Relaxed structures from a DFT study of an adlayer of atomic I on Al-terminated Al3Ta(110)

They can include metastable forms and reference structures, such as a clean host or a free molecule. Learned potentials proposed many of the starting structures, and made any amorphous part.

A slab (Al66I9Ta18), relaxed in rev-vdW-DF2 with the first 48 atoms held:
93
Lattice="10.8783 0 0 -2.7196 12.8247 0 0 0 25" pbc="T T F"
Al 1.36 2.138 6
Al 4.079 2.138 6
Al 6.799 2.138 6
Al 9.518 2.138 6
Al -1.36 6.412 6
Al 1.36 6.412 6
Al 4.079 6.412 6
Al 6.799 6.412 6
Al -1.36 10.687 6
Al 1.36 10.687 6
Al 4.079 10.687 6
Al 6.799 10.687 6
Al 0 0 7.36
Ta 2.72 0 7.36
Al 5.439 0 7.36
Ta 8.159 0 7.36
Ta 0 4.275 7.36
Al 2.72 4.275 7.36
Ta 5.439 4.275 7.36
Al 8.159 4.275 7.36
Al 0 8.55 7.36
Ta 2.72 8.55 7.36
Al 5.439 8.55 7.36
Ta 8.159 8.55 7.36
Al 1.36 2.138 8.72
Al 4.079 2.138 8.72
Al 6.799 2.138 8.72
Al 9.518 2.138 8.72
Al -1.36 6.412 8.72
Al 1.36 6.412 8.72
Al 4.079 6.412 8.72
Al 6.799 6.412 8.72
Al -1.36 10.687 8.72
Al 1.36 10.687 8.72
Al 4.079 10.687 8.72
Al 6.799 10.687 8.72
Ta 0 0 10.079
Al 2.72 0 10.079
Ta 5.439 0 10.079
Al 8.159 0 10.079
Al 0 4.275 10.079
Ta 2.72 4.275 10.079
Al 5.439 4.275 10.079
Ta 8.159 4.275 10.079
Ta 0 8.55 10.079
Al 2.72 8.55 10.079
Ta 5.439 8.55 10.079
Al 8.159 8.55 10.079
Al 1.372 2.145 11.431
Al 4.077 2.14 11.448
Al 6.79 2.128 11.415
Al 9.532 2.132 11.447
Al 1.347 6.418 11.447
Al 4.088 6.422 11.414
Al 6.801 6.409 11.448
Al 9.506 6.405 11.431
Al -1.36 10.687 11.384
Al 1.362 10.702 11.405
Al 6.796 10.672 11.406
Al 4.079 10.687 11.465
Ta 8.166 0.006 12.705
Ta 0 4.275 12.712
Ta 5.439 4.275 12.697
Ta 2.712 8.544 12.705
Ta 2.732 0.059 12.888
Ta 8.146 8.491 12.888
Al 5.465 0.019 12.995
Al -0.004 0.063 12.986
Al 8.16 4.229 12.964
Al 2.718 4.32 12.964
Al 0.004 8.488 12.985
Al 5.413 8.531 12.995
Al 1.456 10.572 14.023
Al -1.359 10.688 13.992
Al 6.702 10.803 14.023
Al 6.84 2.15 14.118
Al 4.039 6.401 14.117
Al 9.514 2.14 14.216
Al 1.313 2.253 14.174
Al -1.313 6.297 14.176
Al 1.364 6.411 14.214
Al 4.129 2.294 14.259
Al 6.749 6.254 14.26
Al 4.079 10.687 14.263
I 0.159 11.996 15.949
I 8 9.385 15.95
I 2.438 3.135 16.443
I 8.438 5.415 16.444
I 9.93 1.224 16.643
I 5.98 1.818 16.569
I 4.899 6.735 16.568
I 0.943 7.331 16.639
I 4.078 10.689 16.849

A slab (Al66I9Ta18), relaxed in rev-vdW-DF2 with the first 48 atoms held:
93
Lattice="10.8783 0 0 -2.7196 12.8247 0 0 0 25" pbc="T T F"
Al 1.36 2.138 6
Al 4.079 2.138 6
Al 6.799 2.138 6
Al 9.518 2.138 6
Al -1.36 6.412 6
Al 1.36 6.412 6
Al 4.079 6.412 6
Al 6.799 6.412 6
Al -1.36 10.687 6
Al 1.36 10.687 6
Al 4.079 10.687 6
Al 6.799 10.687 6
Al 0 0 7.36
Ta 2.72 0 7.36
Al 5.439 0 7.36
Ta 8.159 0 7.36
Ta 0 4.275 7.36
Al 2.72 4.275 7.36
Ta 5.439 4.275 7.36
Al 8.159 4.275 7.36
Al 0 8.55 7.36
Ta 2.72 8.55 7.36
Al 5.439 8.55 7.36
Ta 8.159 8.55 7.36
Al 1.36 2.138 8.72
Al 4.079 2.138 8.72
Al 6.799 2.138 8.72
Al 9.518 2.138 8.72
Al -1.36 6.412 8.72
Al 1.36 6.412 8.72
Al 4.079 6.412 8.72
Al 6.799 6.412 8.72
Al -1.36 10.687 8.72
Al 1.36 10.687 8.72
Al 4.079 10.687 8.72
Al 6.799 10.687 8.72
Ta 0 0 10.079
Al 2.72 0 10.079
Ta 5.439 0 10.079
Al 8.159 0 10.079
Al 0 4.275 10.079
Ta 2.72 4.275 10.079
Al 5.439 4.275 10.079
Ta 8.159 4.275 10.079
Ta 0 8.55 10.079
Al 2.72 8.55 10.079
Ta 5.439 8.55 10.079
Al 8.159 8.55 10.079
Al 1.373 2.147 11.412
Al 6.786 2.13 11.425
Al 1.367 6.405 11.407
Al 4.082 6.397 11.412
Al 6.801 6.399 11.408
Al -1.38 10.711 11.423
Al 1.346 10.682 11.44
Al 4.092 10.676 11.411
Al 4.083 2.142 11.456
Al 9.515 2.143 11.454
Al -1.35 6.425 11.465
Al 6.798 10.698 11.451
Ta 2.712 0.012 12.71
Ta 0.016 4.278 12.708
Ta 2.718 8.559 12.717
Ta 8.151 8.595 12.727
Ta 5.435 12.806 12.718
Ta 5.449 4.245 12.892
Al 10.867 0.022 12.988
Al 2.719 4.256 12.973
Al 8.195 4.267 12.998
Al -0.005 8.565 13.044
Al 5.431 8.591 12.96
Al 2.707 12.779 12.962
Al 6.893 6.552 14.025
Al 6.86 2.044 14.124
Al 1.321 2.134 14.103
Al 1.28 6.372 14.076
Al 4.016 6.487 14.102
Al -1.341 10.703 14.143
Al 4.056 10.71 14.128
Al 9.527 2.153 14.234
Al 1.345 10.708 14.223
Al 4.063 2.008 14.282
Al -1.348 6.407 14.252
Al 6.785 10.724 14.276
I 5.844 4.99 15.909
I 5.853 1.172 16.422
I 2.457 6.601 16.444
I 8.425 11.539 16.428
I 2.363 2.59 16.495
I 5.039 9.88 16.462
I 9.389 2.576 16.786
I 9.355 6.886 16.796
I 1.194 10.502 16.797

A slab (Al66I9Ta18), relaxed in rev-vdW-DF2 with the first 48 atoms held:
93
Lattice="10.8783 0 0 -2.7196 12.8247 0 0 0 25" pbc="T T F"
Al 1.36 2.138 6
Al 4.079 2.138 6
Al 6.799 2.138 6
Al 9.518 2.138 6
Al -1.36 6.412 6
Al 1.36 6.412 6
Al 4.079 6.412 6
Al 6.799 6.412 6
Al -1.36 10.687 6
Al 1.36 10.687 6
Al 4.079 10.687 6
Al 6.799 10.687 6
Al 0 0 7.36
Ta 2.72 0 7.36
Al 5.439 0 7.36
Ta 8.159 0 7.36
Ta 0 4.275 7.36
Al 2.72 4.275 7.36
Ta 5.439 4.275 7.36
Al 8.159 4.275 7.36
Al 0 8.55 7.36
Ta 2.72 8.55 7.36
Al 5.439 8.55 7.36
Ta 8.159 8.55 7.36
Al 1.36 2.138 8.72
Al 4.079 2.138 8.72
Al 6.799 2.138 8.72
Al 9.518 2.138 8.72
Al -1.36 6.412 8.72
Al 1.36 6.412 8.72
Al 4.079 6.412 8.72
Al 6.799 6.412 8.72
Al -1.36 10.687 8.72
Al 1.36 10.687 8.72
Al 4.079 10.687 8.72
Al 6.799 10.687 8.72
Ta 0 0 10.079
Al 2.72 0 10.079
Ta 5.439 0 10.079
Al 8.159 0 10.079
Al 0 4.275 10.079
Ta 2.72 4.275 10.079
Al 5.439 4.275 10.079
Ta 8.159 4.275 10.079
Ta 0 8.55 10.079
Al 2.72 8.55 10.079
Ta 5.439 8.55 10.079
Al 8.159 8.55 10.079
Al 4.073 2.148 11.439
Al 6.797 2.138 11.445
Al 9.521 2.145 11.405
Al 1.358 2.15 11.41
Al -1.358 6.411 11.445
Al 1.367 6.402 11.439
Al 4.081 6.4 11.409
Al 6.797 6.405 11.405
Al -1.365 10.694 11.416
Al 4.085 10.681 11.416
Al 6.799 10.687 11.438
Al 1.36 10.688 11.452
Ta 2.727 8.557 12.697
Ta 8.161 8.593 12.719
Ta -0.007 12.818 12.697
Ta 5.437 12.782 12.719
Ta 0 4.283 12.861
Ta 5.439 4.267 12.861
Al 5.444 8.594 12.916
Al 8.155 12.781 12.916
Al 2.72 4.275 12.998
Al 8.159 4.275 13.001
Al 0.01 8.583 13.041
Al 2.71 12.791 13.041
Al 1.459 1.995 14.049
Al 9.399 1.986 14.022
Al 3.98 6.555 14.048
Al 6.919 6.564 14.022
Al -1.334 10.706 14.14
Al 4.054 10.668 14.141
Al 4.09 2.068 14.194
Al 6.786 2.063 14.207
Al -1.346 6.486 14.205
Al 1.349 6.482 14.195
Al 1.36 10.687 14.243
Al 6.8 10.687 14.284
I -0.068 3.343 15.831
I 5.505 5.209 15.832
I 5.135 9.773 16.436
I -2.41 11.598 16.437
I 3.448 2.12 16.723
I 1.988 6.434 16.726
I 7.309 1.853 16.759
I 9.007 6.698 16.757
I 1.365 10.692 16.821

A slab (Al66I10Ta18), relaxed in rev-vdW-DF2 with the first 48 atoms held:
94
Lattice="10.8783 0 0 -2.7196 12.8247 0 0 0 25" pbc="T T F"
Al 1.36 2.138 6
Al 4.079 2.138 6
Al 6.799 2.138 6
Al 9.518 2.138 6
Al -1.36 6.412 6
Al 1.36 6.412 6
Al 4.079 6.412 6
Al 6.799 6.412 6
Al -1.36 10.687 6
Al 1.36 10.687 6
Al 4.079 10.687 6
Al 6.799 10.687 6
Al 0 0 7.36
Ta 2.72 0 7.36
Al 5.439 0 7.36
Ta 8.159 0 7.36
Ta 0 4.275 7.36
Al 2.72 4.275 7.36
Ta 5.439 4.275 7.36
Al 8.159 4.275 7.36
Al 0 8.55 7.36
Ta 2.72 8.55 7.36
Al 5.439 8.55 7.36
Ta 8.159 8.55 7.36
Al 1.36 2.138 8.72
Al 4.079 2.138 8.72
Al 6.799 2.138 8.72
Al 9.518 2.138 8.72
Al -1.36 6.412 8.72
Al 1.36 6.412 8.72
Al 4.079 6.412 8.72
Al 6.799 6.412 8.72
Al -1.36 10.687 8.72
Al 1.36 10.687 8.72
Al 4.079 10.687 8.72
Al 6.799 10.687 8.72
Ta 0 0 10.079
Al 2.72 0 10.079
Ta 5.439 0 10.079
Al 8.159 0 10.079
Al 0 4.275 10.079
Ta 2.72 4.275 10.079
Al 5.439 4.275 10.079
Ta 8.159 4.275 10.079
Ta 0 8.55 10.079
Al 2.72 8.55 10.079
Ta 5.439 8.55 10.079
Al 8.159 8.55 10.079
Al 9.518 2.137 11.445
Al 1.373 2.161 11.42
Al -1.35 6.415 11.373
Al 1.361 6.401 11.405
Al 6.808 6.401 11.42
Al -1.378 10.704 11.418
Al 1.346 10.689 11.438
Al 4.089 10.679 11.411
Al 4.075 2.147 11.452
Al 6.789 2.128 11.452
Al 4.07 6.398 11.455
Al 6.797 10.693 11.45
Ta 2.708 0.01 12.694
Ta 2.706 8.567 12.684
Ta 5.438 12.815 12.692
Al 10.868 0.03 12.932
Ta 0.002 4.248 12.858
Ta 5.441 4.221 12.887
Al 8.167 4.2 12.934
Ta 8.144 8.625 12.878
Al 2.702 12.751 12.94
Al 2.737 4.265 13.049
Al -0.001 8.641 12.966
Al 5.41 8.617 12.981
Al 6.708 6.407 14.048
Al 9.461 6.449 13.96
Al 1.428 6.577 14.012
Al 1.349 2.051 14.136
Al 4.032 10.713 14.118
Al -1.301 10.81 14.136
Al 6.823 1.96 14.165
Al 9.493 2.035 14.249
Al 4.024 6.555 14.233
Al 1.367 10.686 14.226
Al 4.04 1.954 14.255
Al 6.748 10.863 14.267
I 6.355 4.315 15.872
I 0.034 5.24 15.868
I 8.031 7.921 15.946
I 5.66 0.793 16.362
I -2.332 11.61 16.429
I 2.41 2.587 16.53
I 5.017 10.278 16.526
I 1.049 9.886 16.695
I 3.678 6.617 16.815
I 9.38 2.039 16.876

A slab (Al66I10Ta18), relaxed in rev-vdW-DF2 with the first 48 atoms held:
94
Lattice="10.8783 0 0 -2.7196 12.8247 0 0 0 25" pbc="T T F"
Al 1.36 2.138 6
Al 4.079 2.138 6
Al 6.799 2.138 6
Al 9.518 2.138 6
Al -1.36 6.412 6
Al 1.36 6.412 6
Al 4.079 6.412 6
Al 6.799 6.412 6
Al -1.36 10.687 6
Al 1.36 10.687 6
Al 4.079 10.687 6
Al 6.799 10.687 6
Al 0 0 7.36
Ta 2.72 0 7.36
Al 5.439 0 7.36
Ta 8.159 0 7.36
Ta 0 4.275 7.36
Al 2.72 4.275 7.36
Ta 5.439 4.275 7.36
Al 8.159 4.275 7.36
Al 0 8.55 7.36
Ta 2.72 8.55 7.36
Al 5.439 8.55 7.36
Ta 8.159 8.55 7.36
Al 1.36 2.138 8.72
Al 4.079 2.138 8.72
Al 6.799 2.138 8.72
Al 9.518 2.138 8.72
Al -1.36 6.412 8.72
Al 1.36 6.412 8.72
Al 4.079 6.412 8.72
Al 6.799 6.412 8.72
Al -1.36 10.687 8.72
Al 1.36 10.687 8.72
Al 4.079 10.687 8.72
Al 6.799 10.687 8.72
Ta 0 0 10.079
Al 2.72 0 10.079
Ta 5.439 0 10.079
Al 8.159 0 10.079
Al 0 4.275 10.079
Ta 2.72 4.275 10.079
Al 5.439 4.275 10.079
Ta 8.159 4.275 10.079
Ta 0 8.55 10.079
Al 2.72 8.55 10.079
Ta 5.439 8.55 10.079
Al 8.159 8.55 10.079
Al 1.344 2.137 11.393
Al 4.061 2.143 11.439
Al 9.502 2.148 11.371
Al 6.787 2.15 11.443
Al -1.355 6.401 11.424
Al 1.369 6.406 11.442
Al 4.094 6.41 11.41
Al 6.796 6.408 11.366
Al -1.373 10.663 11.418
Al 1.37 10.692 11.423
Al 4.106 10.716 11.437
Al 6.799 10.684 11.58
Ta 8.12 0.057 12.741
Ta 2.747 8.567 12.714
Ta -0.04 12.799 12.706
Ta 5.429 4.256 12.846
Ta 8.185 8.498 12.789
Ta 0.007 4.271 12.853
Al 8.156 4.255 12.946
Al 5.464 8.64 12.945
Al 8.138 12.802 12.884
Al 2.721 4.28 13.003
Al 2.682 12.823 13.005
Al 0.034 8.543 13.052
Al 6.889 6.45 13.931
Al 1.472 2.01 14.009
Al 9.404 2.076 13.974
Al 3.975 6.55 14.044
Al -1.32 6.414 14.149
Al 3.935 10.64 14.15
Al -1.429 10.658 14.102
Al 1.252 10.725 14.133
Al 4.077 2.06 14.208
Al 6.772 2.099 14.22
Al 1.362 6.463 14.207
I 6.045 11.688 15.322
Al 7.766 8.797 15.515
I -0.019 3.293 15.843
I 5.482 5.185 15.784
I 2.431 10.989 16.523
I 3.478 2.042 16.76
I 7.307 2.186 16.801
I 2.005 6.484 16.752
I 9.096 6.561 16.79
I -1.49 10.635 16.841
I 5.849 8.64 17.284

A slab (Al66I10Ta18), relaxed in rev-vdW-DF2 with the first 48 atoms held:
94
Lattice="10.8783 0 0 -2.7196 12.8247 0 0 0 25" pbc="T T F"
Al 1.36 2.138 6
Al 4.079 2.138 6
Al 6.799 2.138 6
Al 9.518 2.138 6
Al -1.36 6.412 6
Al 1.36 6.412 6
Al 4.079 6.412 6
Al 6.799 6.412 6
Al -1.36 10.687 6
Al 1.36 10.687 6
Al 4.079 10.687 6
Al 6.799 10.687 6
Al 0 0 7.36
Ta 2.72 0 7.36
Al 5.439 0 7.36
Ta 8.159 0 7.36
Ta 0 4.275 7.36
Al 2.72 4.275 7.36
Ta 5.439 4.275 7.36
Al 8.159 4.275 7.36
Al 0 8.55 7.36
Ta 2.72 8.55 7.36
Al 5.439 8.55 7.36
Ta 8.159 8.55 7.36
Al 1.36 2.138 8.72
Al 4.079 2.138 8.72
Al 6.799 2.138 8.72
Al 9.518 2.138 8.72
Al -1.36 6.412 8.72
Al 1.36 6.412 8.72
Al 4.079 6.412 8.72
Al 6.799 6.412 8.72
Al -1.36 10.687 8.72
Al 1.36 10.687 8.72
Al 4.079 10.687 8.72
Al 6.799 10.687 8.72
Ta 0 0 10.079
Al 2.72 0 10.079
Ta 5.439 0 10.079
Al 8.159 0 10.079
Al 0 4.275 10.079
Ta 2.72 4.275 10.079
Al 5.439 4.275 10.079
Ta 8.159 4.275 10.079
Ta 0 8.55 10.079
Al 2.72 8.55 10.079
Ta 5.439 8.55 10.079
Al 8.159 8.55 10.079
Al 1.372 2.135 11.409
Al 6.814 2.129 11.403
Al 9.529 2.114 11.417
Al 4.093 2.151 11.449
Al 1.36 6.405 11.422
Al 4.085 6.421 11.442
Al 6.792 6.418 11.433
Al 9.507 6.408 11.434
Al 1.328 10.708 11.431
Al 4.074 10.692 11.415
Al 6.818 10.682 11.413
Al -1.358 10.702 11.622
Ta 0.004 4.275 12.689
Ta 5.442 4.315 12.714
Ta 2.705 8.53 12.723
Ta 2.766 0.081 12.763
Ta 8.146 8.492 12.782
Al 0.034 0.044 12.936
Al 8.159 4.298 12.91
Ta 5.474 12.799 12.862
Al 5.457 0.005 12.984
Al 2.729 4.294 12.981
Al -0.009 8.549 12.985
Al 5.422 8.492 12.976
Al 6.683 2.314 14.018
Al 1.392 2.209 14.139
Al 9.627 2.293 14.1
Al 1.33 6.415 14.146
Al 1.488 10.595 14.091
Al 4.145 10.608 14.122
Al 6.873 10.622 14.092
Al 4.077 2.185 14.225
Al 9.53 6.314 14.182
Al 6.813 6.369 14.207
Al 4.048 6.386 14.258
Al -1.895 9.205 15.23
I -0.435 11.768 15.416
I 8.015 0.886 15.796
I 8.764 5.03 16.418
I 2.106 5.648 16.525
I 5.539 7.1 16.49
I 0.625 1.952 16.646
I 3.114 10.666 16.569
I 4.516 2.224 16.795
I 7.092 10.665 16.792
I -0.513 8.466 17.244

A slab (Al66I11Ta18), relaxed in rev-vdW-DF2 with the first 48 atoms held:
95
Lattice="10.8783 0 0 -2.7196 12.8247 0 0 0 25" pbc="T T F"
Al 1.36 2.138 6
Al 4.079 2.138 6
Al 6.799 2.138 6
Al 9.518 2.138 6
Al -1.36 6.412 6
Al 1.36 6.412 6
Al 4.079 6.412 6
Al 6.799 6.412 6
Al -1.36 10.687 6
Al 1.36 10.687 6
Al 4.079 10.687 6
Al 6.799 10.687 6
Al 0 0 7.36
Ta 2.72 0 7.36
Al 5.439 0 7.36
Ta 8.159 0 7.36
Ta 0 4.275 7.36
Al 2.72 4.275 7.36
Ta 5.439 4.275 7.36
Al 8.159 4.275 7.36
Al 0 8.55 7.36
Ta 2.72 8.55 7.36
Al 5.439 8.55 7.36
Ta 8.159 8.55 7.36
Al 1.36 2.138 8.72
Al 4.079 2.138 8.72
Al 6.799 2.138 8.72
Al 9.518 2.138 8.72
Al -1.36 6.412 8.72
Al 1.36 6.412 8.72
Al 4.079 6.412 8.72
Al 6.799 6.412 8.72
Al -1.36 10.687 8.72
Al 1.36 10.687 8.72
Al 4.079 10.687 8.72
Al 6.799 10.687 8.72
Ta 0 0 10.079
Al 2.72 0 10.079
Ta 5.439 0 10.079
Al 8.159 0 10.079
Al 0 4.275 10.079
Ta 2.72 4.275 10.079
Al 5.439 4.275 10.079
Ta 8.159 4.275 10.079
Ta 0 8.55 10.079
Al 2.72 8.55 10.079
Ta 5.439 8.55 10.079
Al 8.159 8.55 10.079
Al 1.366 2.149 11.443
Al 4.078 2.148 11.407
Al 6.778 2.125 11.391
Al 9.516 2.139 11.441
Al -1.339 6.425 11.391
Al 1.361 6.402 11.406
Al 4.074 6.401 11.444
Al 6.802 6.41 11.441
Al 1.36 10.687 11.43
Al 6.799 10.687 11.445
Al -1.37 10.69 11.459
Al 4.09 10.685 11.458
Ta 2.718 8.565 12.704
Ta 0.002 12.81 12.705
Ta 0.007 4.263 12.837
Ta 5.432 4.287 12.837
Ta 8.176 8.574 12.845
Ta 5.423 12.8 12.845
Al 0.028 8.63 12.871
Al 2.692 12.745 12.871
Al 10.856 0.075 12.982
Al 2.72 4.274 13.001
Al 8.159 4.275 12.964
Al 5.461 8.474 12.982
Al 3.952 1.97 14.021
Al 6.887 2.103 13.977
Al 9.431 6.447 13.978
Al 1.488 6.58 14.019
Al 1.367 2.088 14.24
Al 9.549 2.174 14.236
Al 6.769 6.376 14.236
Al 4.072 6.461 14.24
Al 4.03 10.464 14.192
Al 6.798 10.687 14.223
Al -1.312 10.91 14.193
Al 1.359 10.688 14.261
I 5.371 3.321 15.782
I 0.072 5.228 15.781
I -1.612 8.688 15.758
I 4.331 12.686 15.759
I 5.407 9.396 16.34
I 8.191 11.98 16.342
I 1.994 2.251 16.802
I 9.051 2.498 16.825
I 7.27 6.05 16.825
I 3.448 6.298 16.802
I 1.358 10.684 16.901

A slab (Al66I11Ta18), relaxed in rev-vdW-DF2 with the first 48 atoms held:
95
Lattice="10.8783 0 0 -2.7196 12.8247 0 0 0 25" pbc="T T F"
Al 1.36 2.138 6
Al 4.079 2.138 6
Al 6.799 2.138 6
Al 9.518 2.138 6
Al -1.36 6.412 6
Al 1.36 6.412 6
Al 4.079 6.412 6
Al 6.799 6.412 6
Al -1.36 10.687 6
Al 1.36 10.687 6
Al 4.079 10.687 6
Al 6.799 10.687 6
Al 0 0 7.36
Ta 2.72 0 7.36
Al 5.439 0 7.36
Ta 8.159 0 7.36
Ta 0 4.275 7.36
Al 2.72 4.275 7.36
Ta 5.439 4.275 7.36
Al 8.159 4.275 7.36
Al 0 8.55 7.36
Ta 2.72 8.55 7.36
Al 5.439 8.55 7.36
Ta 8.159 8.55 7.36
Al 1.36 2.138 8.72
Al 4.079 2.138 8.72
Al 6.799 2.138 8.72
Al 9.518 2.138 8.72
Al -1.36 6.412 8.72
Al 1.36 6.412 8.72
Al 4.079 6.412 8.72
Al 6.799 6.412 8.72
Al -1.36 10.687 8.72
Al 1.36 10.687 8.72
Al 4.079 10.687 8.72
Al 6.799 10.687 8.72
Ta 0 0 10.079
Al 2.72 0 10.079
Ta 5.439 0 10.079
Al 8.159 0 10.079
Al 0 4.275 10.079
Ta 2.72 4.275 10.079
Al 5.439 4.275 10.079
Ta 8.159 4.275 10.079
Ta 0 8.55 10.079
Al 2.72 8.55 10.079
Ta 5.439 8.55 10.079
Al 8.159 8.55 10.079
Al 1.353 2.136 11.432
Al 4.074 2.14 11.4
Al 6.793 2.155 11.38
Al 9.505 2.155 11.414
Al -1.354 6.402 11.397
Al 1.353 6.418 11.386
Al 6.802 6.408 11.429
Al -1.377 10.676 11.41
Al 4.112 10.69 11.411
Al 4.094 6.42 11.455
Al 1.363 10.674 11.468
Al 6.795 10.674 11.597
Ta 8.132 0.069 12.696
Ta -0.044 12.787 12.705
Ta 0.02 4.258 12.845
Ta 5.451 4.261 12.835
Ta 8.185 8.502 12.816
Al 5.428 0.021 12.855
Al 10.858 0.035 12.915
Al 8.175 4.255 12.941
Al 0.01 8.583 12.875
Ta 2.757 8.597 12.9
Al 2.739 4.211 12.989
Al 5.465 8.558 13.067
Al 3.921 1.95 14.031
Al 6.906 2.023 13.984
Al 1.501 6.434 13.972
Al 9.474 6.475 14.029
Al 6.813 6.346 14.149
Al -1.435 10.689 14.103
Al 4.037 10.787 14.085
Al 1.334 2.045 14.207
Al 9.53 2.162 14.175
Al 1.282 10.929 14.241
Al 4.129 6.333 14.256
I 6.177 11.797 15.251
Al 7.439 9.039 15.431
I 5.44 3.187 15.797
I 0.116 5.125 15.812
I 1.673 8.688 15.794
I 2.607 12.029 16.42
I 7.566 6.112 16.697
I 1.885 1.856 16.764
I 8.963 2.286 16.769
I 3.623 5.937 16.834
I -1.544 10.463 16.877
I 5.631 9.142 17.356

A slab (Al66I11Ta18), relaxed in rev-vdW-DF2 with the first 48 atoms held:
95
Lattice="10.8783 0 0 -2.7196 12.8247 0 0 0 25" pbc="T T F"
Al 1.36 2.138 6
Al 4.079 2.138 6
Al 6.799 2.138 6
Al 9.518 2.138 6
Al -1.36 6.412 6
Al 1.36 6.412 6
Al 4.079 6.412 6
Al 6.799 6.412 6
Al -1.36 10.687 6
Al 1.36 10.687 6
Al 4.079 10.687 6
Al 6.799 10.687 6
Al 0 0 7.36
Ta 2.72 0 7.36
Al 5.439 0 7.36
Ta 8.159 0 7.36
Ta 0 4.275 7.36
Al 2.72 4.275 7.36
Ta 5.439 4.275 7.36
Al 8.159 4.275 7.36
Al 0 8.55 7.36
Ta 2.72 8.55 7.36
Al 5.439 8.55 7.36
Ta 8.159 8.55 7.36
Al 1.36 2.138 8.72
Al 4.079 2.138 8.72
Al 6.799 2.138 8.72
Al 9.518 2.138 8.72
Al -1.36 6.412 8.72
Al 1.36 6.412 8.72
Al 4.079 6.412 8.72
Al 6.799 6.412 8.72
Al -1.36 10.687 8.72
Al 1.36 10.687 8.72
Al 4.079 10.687 8.72
Al 6.799 10.687 8.72
Ta 0 0 10.079
Al 2.72 0 10.079
Ta 5.439 0 10.079
Al 8.159 0 10.079
Al 0 4.275 10.079
Ta 2.72 4.275 10.079
Al 5.439 4.275 10.079
Ta 8.159 4.275 10.079
Ta 0 8.55 10.079
Al 2.72 8.55 10.079
Ta 5.439 8.55 10.079
Al 8.159 8.55 10.079
Al 4.083 2.137 11.403
Al 6.797 2.13 11.383
Al 1.371 2.152 11.442
Al 9.52 2.162 11.413
Al -1.355 6.438 11.438
Al 4.055 6.404 11.435
Al 1.365 10.686 11.42
Al 4.076 10.67 11.42
Al 6.801 10.654 11.401
Al 1.343 6.42 11.456
Al 6.796 6.411 11.452
Al -1.347 10.675 11.482
Ta 2.765 0.025 12.689
Ta 5.433 4.261 12.678
Al 5.436 8.475 12.832
Al 0.065 0.018 12.938
Ta 8.162 0.012 12.892
Al 5.441 0.079 12.94
Ta -0.016 4.3 12.852
Al 8.139 4.297 12.868
Ta 2.717 8.544 12.865
Ta 8.128 8.518 12.866
Al 2.699 4.178 12.991
Al -0.02 8.647 13.108
Al 9.567 2.086 14.045
Al 6.844 10.8 14.006
Al 4.086 2.136 14.124
Al 6.776 2.251 14.075
Al 4.112 6.248 14.13
Al 9.486 6.447 14.138
Al 4.038 10.735 14.117
Al 1.314 10.823 14.117
Al 1.442 2.007 14.239
Al 1.351 6.363 14.236
Al 6.771 6.211 14.258
Al -1.29 10.919 14.306
I 9.809 4.026 15.837
I 3.729 8.496 15.757
I 7.32 8.975 15.771
I 8.784 0.105 16.02
I 2.881 5.201 16.358
I -0.139 7.465 16.387
I 2.389 11.522 16.442
I 5.567 2.307 16.463
I 1.591 1.854 16.857
I 6.749 5.867 16.947
I -1.184 11.109 16.952

A slab (Al66I11Ta18), relaxed in rev-vdW-DF2 with the first 48 atoms held:
95
Lattice="10.8783 0 0 -2.7196 12.8247 0 0 0 25" pbc="T T F"
Al 1.36 2.138 6
Al 4.079 2.138 6
Al 6.799 2.138 6
Al 9.518 2.138 6
Al -1.36 6.412 6
Al 1.36 6.412 6
Al 4.079 6.412 6
Al 6.799 6.412 6
Al -1.36 10.687 6
Al 1.36 10.687 6
Al 4.079 10.687 6
Al 6.799 10.687 6
Al 0 0 7.36
Ta 2.72 0 7.36
Al 5.439 0 7.36
Ta 8.159 0 7.36
Ta 0 4.275 7.36
Al 2.72 4.275 7.36
Ta 5.439 4.275 7.36
Al 8.159 4.275 7.36
Al 0 8.55 7.36
Ta 2.72 8.55 7.36
Al 5.439 8.55 7.36
Ta 8.159 8.55 7.36
Al 1.36 2.138 8.72
Al 4.079 2.138 8.72
Al 6.799 2.138 8.72
Al 9.518 2.138 8.72
Al -1.36 6.412 8.72
Al 1.36 6.412 8.72
Al 4.079 6.412 8.72
Al 6.799 6.412 8.72
Al -1.36 10.687 8.72
Al 1.36 10.687 8.72
Al 4.079 10.687 8.72
Al 6.799 10.687 8.72
Ta 0 0 10.079
Al 2.72 0 10.079
Ta 5.439 0 10.079
Al 8.159 0 10.079
Al 0 4.275 10.079
Ta 2.72 4.275 10.079
Al 5.439 4.275 10.079
Ta 8.159 4.275 10.079
Ta 0 8.55 10.079
Al 2.72 8.55 10.079
Ta 5.439 8.55 10.079
Al 8.159 8.55 10.079
Al 1.372 2.144 11.44
Al 4.093 2.12 11.401
Al 6.807 2.136 11.388
Al 9.525 2.156 11.436
Al -1.352 6.425 11.407
Al 1.348 6.392 11.409
Al 4.064 6.404 11.441
Al 6.789 6.419 11.438
Al 1.373 10.682 11.408
Al 6.771 10.705 11.429
Al -1.369 10.694 11.452
Al 4.09 10.68 11.603
Ta 8.179 0.092 12.721
Ta 5.426 4.247 12.677
Ta 0.039 12.811 12.718
Ta 2.69 8.512 12.804
Al 5.454 0.043 12.88
Ta -0.004 4.246 12.861
Al -0.01 8.572 12.873
Ta 8.124 8.592 12.886
Al 0.007 0.086 12.952
Al 2.722 4.211 12.985
Al 8.132 4.231 12.952
Al 5.412 8.531 13.079
Al 9.371 6.401 14.011
Al 1.448 6.48 14.042
Al 4.052 2.107 14.111
Al 6.79 2.205 14.095
Al 1.412 10.705 14.091
Al 6.823 10.764 14.106
Al 1.401 2.042 14.248
Al 9.501 2.102 14.223
Al 6.705 6.247 14.183
Al 4.083 6.26 14.174
Al -1.294 10.859 14.175
Al 3.464 9.149 15.33
I 4.692 11.836 15.282
I 0.011 5.107 15.797
I -1.757 8.486 15.786
I 5.41 1.815 16.394
I 8.211 11.734 16.382
I 7.198 5.59 16.648
I 3.453 5.705 16.647
I 1.837 2.125 16.829
I 9.043 2.201 16.801
I 1.485 10.446 16.843
I 5.171 8.942 17.28
